Relaxed structures from a DFT study of an adlayer of C2H5 on Co(0001)

They can include metastable forms and reference structures, such as a clean host or a free molecule. Learned potentials proposed many of the starting structures, and made any amorphous part.

A slab (C6Co64H15, net moment 103.1 μB), relaxed in rev-vdW-DF2 with the first 32 atoms held:
85
Lattice="9.913 0 0 -4.9565 8.5849 0 0 0 22.5" pbc="T T F"
Co 0 1.431 6
Co 2.478 1.431 6
Co 4.957 1.431 6
Co 7.435 1.431 6
Co -1.239 3.577 6
Co 1.239 3.577 6
Co 3.717 3.577 6
Co 6.196 3.577 6
Co -2.478 5.723 6
Co 0 5.723 6
Co 2.478 5.723 6
Co 4.957 5.723 6
Co -3.717 7.87 6
Co -1.239 7.87 6
Co 1.239 7.87 6
Co 3.717 7.87 6
Co 1.239 0.715 8.001
Co 3.717 0.715 8.001
Co 6.196 0.715 8.001
Co 8.674 0.715 8.001
Co 0 2.862 8.001
Co 2.478 2.862 8.001
Co 4.957 2.862 8.001
Co 7.435 2.862 8.001
Co -1.239 5.008 8.001
Co 1.239 5.008 8.001
Co 3.717 5.008 8.001
Co 6.196 5.008 8.001
Co -2.478 7.154 8.001
Co 0 7.154 8.001
Co 2.478 7.154 8.001
Co 4.957 7.154 8.001
Co -0.003 1.43 10.043
Co 2.487 1.431 10.042
Co 4.952 1.435 10.036
Co 7.452 1.432 10.035
Co -1.233 3.57 10.043
Co 3.726 3.566 10.043
Co 6.199 3.566 10.04
Co -2.477 5.721 10.016
Co 0.01 5.726 10.043
Co 2.478 5.721 10.044
Co 4.965 5.723 10.015
Co -3.71 7.863 10.015
Co -1.227 7.872 10.04
Co 1.243 7.854 10.034
Co 3.716 7.871 10.04
Co 1.243 3.575 10.057
Co 1.24 0.674 11.93
Co 6.199 0.714 11.915
Co -1.269 5.029 11.932
Co 3.758 5.024 11.931
Co 3.735 0.701 12.009
Co 8.675 0.757 12.039
Co 0.008 2.842 12.005
Co 4.922 2.835 12.04
Co 2.495 2.873 12.002
Co 7.419 2.852 12.007
Co 1.225 5.012 12.005
Co 6.192 5.004 11.954
Co -2.472 7.149 11.954
Co 0.043 7.133 12.038
Co 2.486 7.173 12.008
Co 4.965 7.156 11.953
C 3.733 2.146 13.653
C 8.669 2.138 13.652
C 1.24 6.45 13.654
H 3.559 1.038 13.859
H 2.699 2.584 13.852
H -0.349 2.813 13.857
H 7.796 2.842 13.855
H 1.369 5.337 13.861
H 2.287 6.851 13.858
H 9.508 0.415 14.733
H 4.795 3.737 14.74
H -0.673 6.604 14.733
H 7.736 0.499 14.778
C 8.654 1.105 14.797
H 5.615 2.164 14.786
C 4.629 2.652 14.803
C 0.356 6.988 14.799
H 0.302 8.086 14.78
H 8.701 1.617 15.776
H 4.16 2.433 15.78
H 0.77 6.686 15.779

A slab (C8Co64H20, net moment 103.3 μB), relaxed in rev-vdW-DF2 with the first 32 atoms held:
92
Lattice="9.913 0 0 -4.9565 8.5849 0 0 0 22.5" pbc="T T F"
Co 0 1.431 6
Co 2.478 1.431 6
Co 4.957 1.431 6
Co 7.435 1.431 6
Co -1.239 3.577 6
Co 1.239 3.577 6
Co 3.717 3.577 6
Co 6.196 3.577 6
Co -2.478 5.723 6
Co 0 5.723 6
Co 2.478 5.723 6
Co 4.957 5.723 6
Co -3.717 7.87 6
Co -1.239 7.87 6
Co 1.239 7.87 6
Co 3.717 7.87 6
Co 1.239 0.715 8.001
Co 3.717 0.715 8.001
Co 6.196 0.715 8.001
Co 8.674 0.715 8.001
Co 0 2.862 8.001
Co 2.478 2.862 8.001
Co 4.957 2.862 8.001
Co 7.435 2.862 8.001
Co -1.239 5.008 8.001
Co 1.239 5.008 8.001
Co 3.717 5.008 8.001
Co 6.196 5.008 8.001
Co -2.478 7.154 8.001
Co 0 7.154 8.001
Co 2.478 7.154 8.001
Co 4.957 7.154 8.001
Co 0.009 1.435 10.033
Co 2.484 1.427 10.04
Co 4.957 1.42 10.033
Co 7.43 1.433 10.039
Co -1.233 3.573 10.04
Co 1.24 3.566 10.033
Co 3.713 3.579 10.039
Co 6.205 3.581 10.033
Co -2.478 5.712 10.033
Co -0.005 5.725 10.039
Co 2.487 5.727 10.033
Co 4.962 5.719 10.04
Co -3.722 7.871 10.039
Co -1.23 7.873 10.033
Co 1.245 7.866 10.04
Co 3.718 7.859 10.033
Co 8.702 0.698 11.928
Co 4.985 2.844 11.929
Co 1.267 4.99 11.928
Co -2.45 7.137 11.928
Co 1.237 0.71 11.995
Co 3.675 0.739 12.021
Co 6.198 0.718 11.995
Co -0.043 2.885 12.022
Co 2.481 2.864 11.995
Co 7.433 2.856 11.995
Co -1.236 5.01 11.995
Co 3.715 5.003 11.995
Co 6.153 5.031 12.021
Co -0.002 7.149 11.995
Co 2.436 7.178 12.022
Co 4.959 7.157 11.995
C 2.513 1.408 13.642
C -1.205 3.554 13.642
C 4.99 5.7 13.642
C 1.274 7.847 13.642
H 6.074 0.378 13.823
H 1.47 0.981 13.822
H 2.355 2.523 13.824
H 7.663 3.132 13.822
H -1.358 4.67 13.825
H 3.944 5.282 13.822
H 4.842 6.817 13.824
H 0.23 7.422 13.822
C 3.338 0.933 14.852
H 4.341 1.386 14.856
H -0.273 1.979 14.854
C -0.383 3.074 14.852
H 0.623 3.519 14.854
H 5.917 4.122 14.853
C 5.811 5.217 14.852
H -3.095 5.659 14.855
H 2.214 6.277 14.853
C 2.098 7.371 14.852
H 3.101 7.822 14.857
H -1.5 8.424 14.852
H 2.837 1.217 15.796
H -0.881 3.364 15.796
H 5.313 5.508 15.796
H 1.597 7.656 15.796

A slab (C8Co64H20, net moment 102.3 μB), relaxed in rev-vdW-DF2 with the first 32 atoms held:
92
Lattice="9.913 0 0 -4.9565 8.5849 0 0 0 22.5" pbc="T T F"
Co 0 1.431 6
Co 2.478 1.431 6
Co 4.957 1.431 6
Co 7.435 1.431 6
Co -1.239 3.577 6
Co 1.239 3.577 6
Co 3.717 3.577 6
Co 6.196 3.577 6
Co -2.478 5.723 6
Co 0 5.723 6
Co 2.478 5.723 6
Co 4.957 5.723 6
Co -3.717 7.87 6
Co -1.239 7.87 6
Co 1.239 7.87 6
Co 3.717 7.87 6
Co 1.239 0.715 8.001
Co 3.717 0.715 8.001
Co 6.196 0.715 8.001
Co 8.674 0.715 8.001
Co 0 2.862 8.001
Co 2.478 2.862 8.001
Co 4.957 2.862 8.001
Co 7.435 2.862 8.001
Co -1.239 5.008 8.001
Co 1.239 5.008 8.001
Co 3.717 5.008 8.001
Co 6.196 5.008 8.001
Co -2.478 7.154 8.001
Co 0 7.154 8.001
Co 2.478 7.154 8.001
Co 4.957 7.154 8.001
Co 0.015 1.431 10.029
Co 2.47 1.432 10.031
Co 4.966 1.433 10.027
Co 7.43 1.438 10.031
Co -1.24 3.574 10.045
Co 1.242 3.568 10.027
Co 3.719 3.579 10.045
Co 6.202 3.564 10.029
Co -2.469 5.725 10.027
Co -0.005 5.73 10.031
Co 2.493 5.724 10.029
Co 4.948 5.724 10.031
Co -3.715 7.872 10.045
Co -1.232 7.857 10.029
Co 1.238 7.867 10.045
Co 3.72 7.861 10.027
Co 3.717 0.712 11.904
Co 8.676 0.718 11.904
Co 1.241 5.01 11.904
Co 6.195 5.005 11.904
Co 6.201 0.705 11.989
Co 1.238 0.77 12.033
Co -0.017 2.844 11.991
Co 7.387 2.835 12.033
Co 2.49 2.862 11.989
Co 4.963 2.885 11.991
Co -1.234 4.998 11.989
Co 3.716 5.063 12.033
Co -0.048 7.128 12.033
Co 2.461 7.137 11.991
Co -2.472 7.178 11.991
Co 4.968 7.155 11.99
C 1.229 2.137 13.644
C 6.198 2.159 13.643
C 3.706 6.43 13.643
C -1.237 6.452 13.643
H 6.067 1.042 13.831
H 5.146 2.556 13.834
H 2.131 2.809 13.832
H 0.359 2.85 13.834
H -1.367 5.335 13.832
H -2.29 6.848 13.833
H 2.836 7.144 13.833
H 4.608 7.1 13.832
H 0.297 0.53 14.815
H 2.071 0.454 14.781
C 1.212 1.14 14.82
H 8.077 2.271 14.78
C 7.053 2.671 14.82
H 7.124 3.769 14.815
H 4.542 4.743 14.779
H 2.768 4.827 14.817
C 3.687 5.433 14.82
H 0.642 6.567 14.78
C -0.383 6.966 14.82
H -0.314 8.064 14.815
H 1.254 1.679 15.786
H 6.608 2.365 15.785
H 3.734 5.971 15.785
H -0.827 6.66 15.785

A slab (C8Co64H20, net moment 103.3 μB), relaxed in rev-vdW-DF2 with the first 32 atoms held:
92
Lattice="9.913 0 0 -4.9565 8.5849 0 0 0 22.5" pbc="T T F"
Co 0 1.431 6
Co 2.478 1.431 6
Co 4.957 1.431 6
Co 7.435 1.431 6
Co -1.239 3.577 6
Co 1.239 3.577 6
Co 3.717 3.577 6
Co 6.196 3.577 6
Co -2.478 5.723 6
Co 0 5.723 6
Co 2.478 5.723 6
Co 4.957 5.723 6
Co -3.717 7.87 6
Co -1.239 7.87 6
Co 1.239 7.87 6
Co 3.717 7.87 6
Co 1.239 0.715 8.001
Co 3.717 0.715 8.001
Co 6.196 0.715 8.001
Co 8.674 0.715 8.001
Co 0 2.862 8.001
Co 2.478 2.862 8.001
Co 4.957 2.862 8.001
Co 7.435 2.862 8.001
Co -1.239 5.008 8.001
Co 1.239 5.008 8.001
Co 3.717 5.008 8.001
Co 6.196 5.008 8.001
Co -2.478 7.154 8.001
Co 0 7.154 8.001
Co 2.478 7.154 8.001
Co 4.957 7.154 8.001
Co 0.012 1.433 10.04
Co 2.483 1.427 10.044
Co 4.948 1.424 10.021
Co 7.442 1.432 10.022
Co -1.23 3.568 10.036
Co 3.713 3.578 10.034
Co 6.208 3.58 10.034
Co -2.476 5.717 10.025
Co 0.002 5.719 10.047
Co 4.966 5.72 10.039
Co -3.722 7.873 10.04
Co -1.228 7.875 10.032
Co 1.247 7.858 10.036
Co 3.72 7.857 10.029
Co 1.242 3.577 10.051
Co 2.488 5.726 10.051
Co 6.189 0.739 11.931
Co 8.679 0.682 11.933
Co 4.987 2.846 11.931
Co -2.45 7.138 11.926
Co 1.243 0.708 12.002
Co 3.699 0.731 12.034
Co 7.43 2.834 12.001
Co -0.041 2.879 12.021
Co 2.488 2.854 11.995
Co -1.258 4.995 11.97
Co 1.28 5.013 11.984
Co 3.748 4.982 11.989
Co 6.162 5.033 12.02
Co -0.001 7.173 11.988
Co 2.418 7.163 12.026
Co 4.958 7.154 11.998
C -1.209 3.523 13.642
C 2.549 1.399 13.655
C 5.008 5.701 13.652
C 1.22 6.581 13.669
H 2.412 2.512 13.85
H 7.644 3.131 13.811
H -1.333 4.637 13.833
H 3.974 5.264 13.84
H 4.846 6.818 13.824
H 0.12 6.867 13.796
H 1.513 0.98 13.863
H 1.207 5.479 13.92
H 4.458 1.292 14.741
H 1.857 8.389 14.728
C 3.437 0.889 14.808
H -0.38 1.885 14.838
H -3.057 5.692 14.836
C 1.936 7.297 14.833
H -1.448 8.376 14.798
C -0.422 2.985 14.852
H 0.611 3.363 14.872
H 5.969 4.148 14.868
C 5.853 5.242 14.855
H 3.005 7.048 14.884
H 3.013 1.191 15.784
H -0.909 3.292 15.796
H 5.369 5.539 15.803
H 1.483 7.01 15.8

A slab (C8Co64H20, net moment 102.1 μB), relaxed in rev-vdW-DF2 with the first 32 atoms held:
92
Lattice="9.913 0 0 -4.9565 8.5849 0 0 0 22.5" pbc="T T F"
Co 0 1.431 6
Co 2.478 1.431 6
Co 4.957 1.431 6
Co 7.435 1.431 6
Co -1.239 3.577 6
Co 1.239 3.577 6
Co 3.717 3.577 6
Co 6.196 3.577 6
Co -2.478 5.723 6
Co 0 5.723 6
Co 2.478 5.723 6
Co 4.957 5.723 6
Co -3.717 7.87 6
Co -1.239 7.87 6
Co 1.239 7.87 6
Co 3.717 7.87 6
Co 1.239 0.715 8.001
Co 3.717 0.715 8.001
Co 6.196 0.715 8.001
Co 8.674 0.715 8.001
Co 0 2.862 8.001
Co 2.478 2.862 8.001
Co 4.957 2.862 8.001
Co 7.435 2.862 8.001
Co -1.239 5.008 8.001
Co 1.239 5.008 8.001
Co 3.717 5.008 8.001
Co 6.196 5.008 8.001
Co -2.478 7.154 8.001
Co 0 7.154 8.001
Co 2.478 7.154 8.001
Co 4.957 7.154 8.001
Co 0.007 1.431 10.025
Co 2.471 1.438 10.032
Co 4.963 1.431 10.024
Co 7.428 1.438 10.031
Co -1.241 3.573 10.044
Co 1.245 3.563 10.03
Co 3.715 3.573 10.044
Co 6.201 3.563 10.03
Co -2.471 5.723 10.025
Co -0.007 5.73 10.031
Co 2.485 5.723 10.024
Co 4.949 5.73 10.031
Co -3.72 7.866 10.045
Co -1.233 7.855 10.03
Co 1.237 7.866 10.044
Co 3.723 7.855 10.03
Co 3.714 0.713 11.904
Co 8.671 0.713 11.905
Co 1.236 5.005 11.904
Co 6.193 5.005 11.904
Co 1.24 0.706 11.99
Co 6.197 0.706 11.99
Co 2.43 2.832 12.032
Co 7.387 2.832 12.031
Co -0.004 2.865 11.988
Co 4.953 2.865 11.987
Co -1.238 4.999 11.99
Co 3.719 4.999 11.99
Co -0.048 7.124 12.032
Co 4.909 7.125 12.031
Co -2.482 7.157 11.988
Co 2.474 7.157 11.987
C 1.246 2.154 13.643
C 6.203 2.154 13.64
C -1.232 6.445 13.643
C 3.725 6.446 13.64
H 1.096 1.04 13.833
H 6.052 1.039 13.83
H 0.201 2.575 13.828
H 5.158 2.576 13.825
H -1.384 5.33 13.832
H 3.574 5.331 13.83
H -2.275 6.868 13.829
H 2.681 6.868 13.826
H 3.105 2.213 14.813
H 8.06 2.21 14.814
C 2.097 2.653 14.829
C 7.052 2.651 14.827
H 2.208 3.747 14.812
H 7.163 3.745 14.812
H 0.628 6.498 14.813
H 5.582 6.501 14.814
C -0.379 6.941 14.828
C 4.575 6.942 14.828
H -0.265 8.035 14.812
H 4.686 8.037 14.813
H 1.623 2.377 15.789
H 6.576 2.374 15.786
H -0.853 6.666 15.789
H 4.099 6.665 15.787

A slab (C10Co64H25, net moment 103.3 μB), relaxed in rev-vdW-DF2 with the first 32 atoms held:
99
Lattice="9.913 0 0 -4.9565 8.5849 0 0 0 22.5" pbc="T T F"
Co 0 1.431 6
Co 2.478 1.431 6
Co 4.957 1.431 6
Co 7.435 1.431 6
Co -1.239 3.577 6
Co 1.239 3.577 6
Co 3.717 3.577 6
Co 6.196 3.577 6
Co -2.478 5.723 6
Co 0 5.723 6
Co 2.478 5.723 6
Co 4.957 5.723 6
Co -3.717 7.87 6
Co -1.239 7.87 6
Co 1.239 7.87 6
Co 3.717 7.87 6
Co 1.239 0.715 8.001
Co 3.717 0.715 8.001
Co 6.196 0.715 8.001
Co 8.674 0.715 8.001
Co 0 2.862 8.001
Co 2.478 2.862 8.001
Co 4.957 2.862 8.001
Co 7.435 2.862 8.001
Co -1.239 5.008 8.001
Co 1.239 5.008 8.001
Co 3.717 5.008 8.001
Co 6.196 5.008 8.001
Co -2.478 7.154 8.001
Co 0 7.154 8.001
Co 2.478 7.154 8.001
Co 4.957 7.154 8.001
Co 0.012 1.435 10.021
Co 2.481 1.427 10.023
Co 4.96 1.437 10.031
Co 7.435 1.427 10.016
Co -1.243 3.58 10.043
Co 1.243 3.577 10.036
Co 3.729 3.575 10.016
Co -0.009 5.719 10.047
Co 2.471 5.73 10.026
Co -3.713 7.882 10.039
Co -1.24 7.857 10.035
Co 1.246 7.863 10.028
Co 3.718 7.854 10.021
Co 6.192 3.588 10.051
Co -2.49 5.705 10.068
Co 4.977 5.72 10.052
Co 6.21 0.688 11.95
Co 8.712 0.717 11.912
Co 2.517 2.869 11.948
Co 3.687 5.013 11.925
Co 3.703 0.714 11.958
Co 1.273 0.777 12.02
Co 7.42 2.828 11.959
Co -0.032 2.866 11.975
Co 5.003 2.884 12.012
Co -1.172 4.984 12.036
Co 1.246 4.999 11.978
Co -2.454 7.114 11.968
Co 0.015 7.161 11.977
Co 2.461 7.169 12.029
Co 4.95 7.171 11.966
Co 6.159 5.066 12.189
C 2.421 1.488 13.634
H 5.332 7.544 13.61
H 2.633 2.609 13.742
C 6.162 3.208 13.691
C 0.02 4.325 13.659
C 6.029 6.612 13.678
C 1.318 7.843 13.664
H 6.116 0.36 13.84
H 3.449 1.05 13.827
H 7.174 2.681 13.789
H 0.137 3.216 13.849
H 1.09 4.703 13.797
H -2.876 7.114 13.839
H 6.44 4.271 13.903
H 0.289 7.416 13.868
H 0.532 1.335 14.785
H -0.989 5.925 14.8
H 2.428 6.299 14.778
C 2.22 7.378 14.824
H 3.187 7.902 14.801
C 1.609 1.142 14.902
H 5.184 1.664 14.928
C 5.365 2.748 14.926
C -0.747 4.855 14.884
H 4.384 3.244 14.974
H -1.689 4.307 15.021
H 4.697 5.479 14.998
C 5.624 6.064 15.062
H 1.73 0.085 15.168
H 6.404 5.43 15.506
H 1.967 1.735 15.765
H -0.151 4.717 15.805
H 5.442 6.892 15.77
H 1.742 7.59 15.8
H 5.907 2.991 15.858

A slab (C10Co64H25, net moment 103.3 μB), relaxed in rev-vdW-DF2 with the first 32 atoms held:
99
Lattice="9.913 0 0 -4.9565 8.5849 0 0 0 22.5" pbc="T T F"
Co 0 1.431 6
Co 2.478 1.431 6
Co 4.957 1.431 6
Co 7.435 1.431 6
Co -1.239 3.577 6
Co 1.239 3.577 6
Co 3.717 3.577 6
Co 6.196 3.577 6
Co -2.478 5.723 6
Co 0 5.723 6
Co 2.478 5.723 6
Co 4.957 5.723 6
Co -3.717 7.87 6
Co -1.239 7.87 6
Co 1.239 7.87 6
Co 3.717 7.87 6
Co 1.239 0.715 8.001
Co 3.717 0.715 8.001
Co 6.196 0.715 8.001
Co 8.674 0.715 8.001
Co 0 2.862 8.001
Co 2.478 2.862 8.001
Co 4.957 2.862 8.001
Co 7.435 2.862 8.001
Co -1.239 5.008 8.001
Co 1.239 5.008 8.001
Co 3.717 5.008 8.001
Co 6.196 5.008 8.001
Co -2.478 7.154 8.001
Co 0 7.154 8.001
Co 2.478 7.154 8.001
Co 4.957 7.154 8.001
Co 0.002 1.448 10.048
Co 2.485 1.437 10.03
Co 4.954 1.419 10.03
Co 7.42 1.425 10.018
Co 1.238 3.561 10.049
Co 3.707 3.581 10.023
Co 6.206 3.584 10.023
Co -2.477 5.715 10.032
Co 0.005 5.72 10.025
Co 2.479 5.723 10.028
Co -3.723 7.866 10.023
Co -1.248 7.865 10.043
Co 1.241 7.871 10.037
Co 3.727 7.87 10.033
Co -1.218 3.568 10.067
Co 4.973 5.73 10.052
Co 1.253 0.693 11.932
Co 8.668 0.721 11.943
Co 4.954 2.884 11.915
Co 1.24 4.977 11.947
Co 3.697 0.73 11.985
Co 6.106 0.689 12.013
Co 7.412 2.842 11.959
Co 2.461 2.879 12.022
Co -1.247 5.022 11.976
Co 3.778 5.008 11.953
Co 6.246 5.004 12.043
Co -2.542 7.141 11.973
Co 0.025 7.148 11.96
Co 4.903 7.148 12.037
Co 2.5 7.152 11.962
Co -0.045 2.796 12.177
C 4.909 0.019 13.638
H 8.293 0.919 13.685
C 8.52 2.041 13.658
H 7.451 2.466 13.7
C 1.647 3.702 13.708
C -2.468 5.619 13.69
C 3.719 6.572 13.681
H 3.831 0.375 13.785
H 1.546 4.824 13.835
H -1.381 5.322 13.845
H 2.616 6.818 13.818
H -0.141 7.486 13.824
H 3.738 5.469 13.894
H -2.444 6.726 13.912
H 0.628 3.351 13.96
H 3.607 3.491 14.714
H 5.58 5.003 14.715
H 5.516 7.385 14.713
H 5.715 1.662 14.848
C 2.555 3.199 14.849
C 6.667 4.947 14.841
H 6.681 0.166 14.932
C 5.657 0.563 14.869
H 2.534 2.099 14.898
H 6.92 3.884 14.915
C 4.432 7.273 14.858
H 4.029 8.281 15.004
C -0.885 2.291 15.095
H 0.084 1.801 15.268
H -0.773 3.363 15.315
H 5.135 0.274 15.799
H 8.314 1.883 15.834
H 2.213 3.588 15.827
H -3 5.419 15.81
H 4.274 6.717 15.8

A slab (C10Co64H25, net moment 102.9 μB), relaxed in rev-vdW-DF2 with the first 32 atoms held:
99
Lattice="9.913 0 0 -4.9565 8.5849 0 0 0 22.5" pbc="T T F"
Co 0 1.431 6
Co 2.478 1.431 6
Co 4.957 1.431 6
Co 7.435 1.431 6
Co -1.239 3.577 6
Co 1.239 3.577 6
Co 3.717 3.577 6
Co 6.196 3.577 6
Co -2.478 5.723 6
Co 0 5.723 6
Co 2.478 5.723 6
Co 4.957 5.723 6
Co -3.717 7.87 6
Co -1.239 7.87 6
Co 1.239 7.87 6
Co 3.717 7.87 6
Co 1.239 0.715 8.001
Co 3.717 0.715 8.001
Co 6.196 0.715 8.001
Co 8.674 0.715 8.001
Co 0 2.862 8.001
Co 2.478 2.862 8.001
Co 4.957 2.862 8.001
Co 7.435 2.862 8.001
Co -1.239 5.008 8.001
Co 1.239 5.008 8.001
Co 3.717 5.008 8.001
Co 6.196 5.008 8.001
Co -2.478 7.154 8.001
Co 0 7.154 8.001
Co 2.478 7.154 8.001
Co 4.957 7.154 8.001
Co 0.005 1.423 10.033
Co 2.473 1.429 10.044
Co 4.964 1.434 10.039
Co 7.443 1.42 10.022
Co -1.228 3.598 10.039
Co 1.244 3.569 10.026
Co 3.726 3.578 10.044
Co 6.194 3.575 10.009
Co -2.465 5.705 10.041
Co -0.026 5.717 10.047
Co 2.472 5.727 10.036
Co 4.961 5.729 10.027
Co -3.723 7.873 10.044
Co -1.239 7.873 10.016
Co 1.243 7.859 10.035
Co 3.716 7.855 10.055
Co 7.412 2.875 11.909
Co 1.22 4.993 11.933
Co -2.473 7.161 11.927
Co 1.197 0.714 12.046
Co 3.693 0.716 11.958
Co 6.244 0.715 11.975
Co 8.697 0.682 11.977
Co 4.934 2.807 12.014
Co 0.015 2.85 11.961
Co 2.506 2.899 11.979
Co 6.184 4.993 11.963
Co 3.685 5.061 11.973
Co 4.969 7.109 12.036
Co 0 7.151 11.964
Co 2.427 7.167 12.043
Co -1.255 4.993 12.129
C 3.822 2.14 13.619
C 5.042 5.713 13.616
H 3.568 1.027 13.747
C 0.043 1.487 13.659
H -0.294 2.567 13.74
H 5.763 4.828 13.708
C 1.205 7.831 13.651
H 6.104 0.361 13.846
H 8.978 0.938 13.845
H 2.805 2.627 13.789
H 4.047 5.217 13.848
H 0.12 7.517 13.777
C -1.046 5.03 14.155
H 0.032 4.845 14.325
H -1.222 6.078 14.456
H 7.941 3.083 14.678
H 2.073 6.164 14.796
C 5.39 6.6 14.818
H -3.454 6.856 14.798
H 4.827 7.537 14.823
H 1.651 0.501 14.852
C 0.897 1.296 14.935
H 5.639 2.104 14.871
C 4.607 2.481 14.901
C 1.924 7.251 14.88
H 2.908 7.717 15.019
H 4.658 3.566 15.063
C -1.874 4.112 15.059
H 1.424 2.231 15.171
H 7.018 4.491 15.197
H 0.257 1.058 15.802
H 4.112 2.04 15.786
H 5.18 6.08 15.773
H 1.335 7.439 15.797
H -1.421 4.043 16.067

A slab (C10Co64H25, net moment 103 μB), relaxed in rev-vdW-DF2 with the first 32 atoms held:
99
Lattice="9.913 0 0 -4.9565 8.5849 0 0 0 22.5" pbc="T T F"
Co 0 1.431 6
Co 2.478 1.431 6
Co 4.957 1.431 6
Co 7.435 1.431 6
Co -1.239 3.577 6
Co 1.239 3.577 6
Co 3.717 3.577 6
Co 6.196 3.577 6
Co -2.478 5.723 6
Co 0 5.723 6
Co 2.478 5.723 6
Co 4.957 5.723 6
Co -3.717 7.87 6
Co -1.239 7.87 6
Co 1.239 7.87 6
Co 3.717 7.87 6
Co 1.239 0.715 8.001
Co 3.717 0.715 8.001
Co 6.196 0.715 8.001
Co 8.674 0.715 8.001
Co 0 2.862 8.001
Co 2.478 2.862 8.001
Co 4.957 2.862 8.001
Co 7.435 2.862 8.001
Co -1.239 5.008 8.001
Co 1.239 5.008 8.001
Co 3.717 5.008 8.001
Co 6.196 5.008 8.001
Co -2.478 7.154 8.001
Co 0 7.154 8.001
Co 2.478 7.154 8.001
Co 4.957 7.154 8.001
Co 0.012 1.43 10.018
Co 2.483 1.423 10.029
Co -1.25 3.579 10.041
Co 1.241 3.572 10.032
Co 3.716 3.576 10.005
Co 6.199 3.59 10.017
Co -2.48 5.713 10.042
Co -0.01 5.718 10.04
Co 2.468 5.737 10.023
Co 4.968 5.728 10.03
Co -3.713 7.879 10.044
Co -1.24 7.861 10.034
Co 3.715 7.859 10.026
Co 4.974 1.408 10.059
Co 7.417 1.427 10.06
Co 1.251 7.883 10.053
Co 8.716 0.704 11.922
Co 4.956 2.895 11.913
Co 3.696 5.011 11.918
Co 3.706 0.695 11.976
Co 1.279 0.761 12.027
Co -0.024 2.854 11.956
Co 2.508 2.856 11.961
Co 7.39 2.876 11.982
Co -1.178 4.963 12.041
Co 1.247 4.99 11.957
Co 6.177 5.062 12.026
Co -2.451 7.105 11.968
Co 0.03 7.165 11.952
Co 2.457 7.168 12.029
Co 4.95 7.167 11.969
Co 6.245 0.787 12.207
C 0.025 4.283 13.649
C 6.071 6.43 13.612
C 2.432 1.442 13.655
H 5.312 7.296 13.705
C 1.283 7.521 13.706
H 3.463 1.007 13.846
H 2.634 2.561 13.784
H 7.468 2.97 13.815
H 0.143 3.167 13.815
H 1.103 4.64 13.761
H -2.865 6.962 13.844
H 0.295 6.98 13.824
C 6.931 1.972 13.878
H 0.996 8.561 13.97
H 7.705 1.306 14.307
H 5.015 2.841 14.519
H 2.471 5.983 14.749
H 0.551 1.359 14.814
H 4.733 5.152 14.764
C 5.751 5.561 14.837
H -1.041 5.817 14.848
C 1.605 1.054 14.898
C 5.807 2.179 14.905
H 6.442 4.72 14.937
C -0.684 4.779 14.926
C 2.192 7.041 14.854
H 3.128 7.62 14.881
H -3.337 8.554 15.066
H 5.324 1.232 15.194
H -1.551 4.148 15.161
H 2.022 1.53 15.805
H 6.195 2.631 15.837
H -0.002 4.726 15.794
H 5.813 6.155 15.769
H 1.69 7.168 15.832

A slab (C14Co64H35, net moment 102.9 μB), relaxed in rev-vdW-DF2 with the first 32 atoms held:
113
Lattice="9.913 0 0 -4.9565 8.5849 0 0 0 22.5" pbc="T T F"
Co 0 1.431 6
Co 2.478 1.431 6
Co 4.957 1.431 6
Co 7.435 1.431 6
Co -1.239 3.577 6
Co 1.239 3.577 6
Co 3.717 3.577 6
Co 6.196 3.577 6
Co -2.478 5.723 6
Co 0 5.723 6
Co 2.478 5.723 6
Co 4.957 5.723 6
Co -3.717 7.87 6
Co -1.239 7.87 6
Co 1.239 7.87 6
Co 3.717 7.87 6
Co 1.239 0.715 8.001
Co 3.717 0.715 8.001
Co 6.196 0.715 8.001
Co 8.674 0.715 8.001
Co 0 2.862 8.001
Co 2.478 2.862 8.001
Co 4.957 2.862 8.001
Co 7.435 2.862 8.001
Co -1.239 5.008 8.001
Co 1.239 5.008 8.001
Co 3.717 5.008 8.001
Co 6.196 5.008 8.001
Co -2.478 7.154 8.001
Co 0 7.154 8.001
Co 2.478 7.154 8.001
Co 4.957 7.154 8.001
Co 0.008 1.435 10.013
Co 2.472 1.414 9.993
Co 4.96 1.439 10.016
Co 7.445 1.46 10.033
Co 1.251 3.591 10.01
Co 3.733 3.582 10.024
Co 6.211 3.553 10.037
Co 2.468 5.742 10.009
Co 4.949 5.74 10.019
Co -1.247 7.854 10.004
Co 1.256 7.861 10.012
Co -1.262 3.588 10.079
Co -2.467 5.709 10.063
Co -0.009 5.703 10.065
Co -3.726 7.851 10.066
Co 3.724 7.86 10.072
Co 3.692 0.691 11.899
Co 6.227 0.712 11.914
Co 8.694 0.763 11.934
Co 2.489 2.839 11.907
Co 0.028 2.902 11.923
Co 6.133 4.972 11.911
Co 3.656 5.057 11.927
Co 0.018 7.154 11.927
Co 1.175 0.668 11.98
Co 4.89 2.78 12.026
Co 1.239 4.971 11.996
Co -2.444 7.139 11.99
Co 7.424 2.885 12.137
Co 2.424 7.191 12.053
Co -1.232 5.083 12.192
Co 4.926 7.1 12.184
H 5.779 0.379 13.629
H 3.414 0.866 13.633
C 3.653 1.996 13.591
C 0.086 0.322 13.688
H 2.595 2.42 13.657
C 0.417 4.146 13.672
H 5.602 4.72 13.652
H 3.853 4.902 13.723
C 4.81 5.524 13.696
C 1.367 7.964 13.671
H 9.045 0.924 13.781
H 0.199 3.039 13.759
H -2.923 7.004 13.767
H 0.506 7.258 13.796
C -2.027 6.326 13.891
H 4.671 7.87 13.889
H -0.567 4.583 13.953
H 6.913 1.726 14.243
C 7.213 2.775 14.188
H -2.501 5.375 14.172
H 6.287 3.338 14.344
H 2.299 3.932 14.797
C 1.346 4.468 14.849
C 0.912 0.686 14.932
H 1.588 5.533 14.874
H 1.852 0.121 14.976
H 1.173 1.751 14.968
C 4.186 2.23 15.015
H -0.979 7.898 15.032
H 7.854 0.088 15.096
C -1.283 6.846 15.125
C 2.023 8.011 15.06
H 5.103 1.66 15.209
H 4.411 3.286 15.21
C 4.93 6.012 15.155
H 5.859 6.563 15.336
H -0.879 2.487 15.418
C 8.087 3.041 15.414
H -0.386 6.264 15.374
H 2.344 7.022 15.399
H 4.102 6.662 15.451
H -1.591 4.103 15.575
H 3.435 1.913 15.762
H 0.868 4.206 15.813
H 1.304 8.38 15.816
H 0.35 0.456 15.858
H 4.933 5.154 15.851
H -1.946 6.781 16.009
H 7.532 2.712 16.316
